Relaxed surfaces of WTi7N8 (Fm-3m)

Miller indices refer to the conventional cell with roughly a = 8.4 Å. A slab's termination, or an adsorbate's site, needn't be the most stable one. Unless it was free, the lattice is the bulk crystal's, which may come from another functional.

A (100) slab (24 N, 21 Ti and 3 W atoms), relaxed in PBEsol with the first 16 atoms held:
48
Lattice="5.9604 0 0 0 5.9604 0 0 0 25.2991" pbc="T T F"
Ti 0 0 11.585
Ti 2.98 0 11.585
N 1.474 1.474 11.585
N 4.486 1.474 11.585
Ti 0 2.98 11.585
W 2.98 2.98 11.585
N 1.474 4.486 11.585
N 4.486 4.486 11.585
N 0 0 13.669
N 2.98 0 13.692
Ti 1.49 1.49 13.692
Ti 4.47 1.49 13.692
N 0 2.98 13.692
N 2.98 2.98 13.714
Ti 1.49 4.47 13.692
Ti 4.47 4.47 13.692
N 1.489 1.489 7.274
N 4.471 1.489 7.274
N 1.489 4.471 7.274
N 4.471 4.471 7.274
W 0 0 7.545
Ti 2.98 0 7.484
Ti 0 2.98 7.484
Ti 2.98 2.98 7.47
N 2.98 2.98 9.44
N 0 0 9.532
N 2.98 0 9.473
Ti 1.482 1.482 9.474
Ti 4.478 1.482 9.474
N 0 2.98 9.473
Ti 1.482 4.478 9.474
Ti 4.478 4.478 9.474
Ti 2.98 2.98 15.746
Ti 2.98 0 15.768
N 1.504 1.504 15.808
N 4.457 1.504 15.808
Ti 0 2.98 15.768
N 1.504 4.457 15.808
N 4.457 4.457 15.808
W 0 0 15.904
Ti 1.472 1.472 17.792
Ti 4.488 1.472 17.792
Ti 1.472 4.488 17.792
Ti 4.488 4.488 17.792
N 2.98 0 17.94
N 0 2.98 17.94
N 2.98 2.98 17.917
N 0 0 18.106
